Relaxed structures: GaSb/AlSb on In0.6875Ga0.3125As(110)

Each layer is strained to the substrate's lattice, and an alloy is one quasirandom cell.

Bulk GaSb, strained in its (110) plane (GaSb), relaxed in r2SCAN+rVV10:
{"group": "Imm2", "cell": {"a": 4.207, "b": 4.389, "c": 5.95}, "sites": [["Ga", "2a", 0, 0, 0.0034], ["Sb", "2b", 0, 0.5, 0.2466]]}

Bulk AlSb, strained in its (110) plane (AlSb), relaxed in r2SCAN+rVV10:
{"group": "Imm2", "cell": {"a": 4.207, "b": 4.471, "c": 5.95}, "sites": [["Al", "2a", 0, 0, 0.0054], ["Sb", "2b", 0, 0.5, 0.2446]]}

A superlattice of the two layers (8 Al, 8 Ga and 16 Sb atoms), relaxed in r2SCAN:
32
Lattice="4.2073 0 0 0 5.95 0 0 0 35.4383" pbc="T T T"
Ga 0 0.025 1.093
Sb 2.104 4.447 1.093
Sb 0 1.475 3.286
Ga 2.104 3.002 3.289
Ga 0 0.026 5.482
Sb 2.104 4.448 5.484
Sb 0 1.472 7.679
Ga 2.104 3.001 7.68
Ga 0 0.025 9.875
Sb 2.104 4.447 9.876
Sb 0 1.473 12.071
Ga 2.104 3.001 12.073
Ga 0 0.027 14.266
Sb 2.104 4.45 14.269
Sb 0 1.471 16.462
Ga 2.104 3 16.462
Al 0 0.025 18.681
Sb 2.104 4.426 18.677
Sb 0 1.449 20.916
Al 2.104 3 20.912
Al 0 0.026 23.149
Sb 2.104 4.426 23.147
Sb 0 1.452 25.381
Al 2.104 3.002 25.38
Al 0 0.027 27.614
Sb 2.104 4.427 27.613
Sb 0 1.451 29.848
Al 2.104 3.001 29.846
Al 0 0.025 32.082
Sb 2.104 4.424 32.079
Sb 0 1.451 34.317
Al 2.104 3 34.314
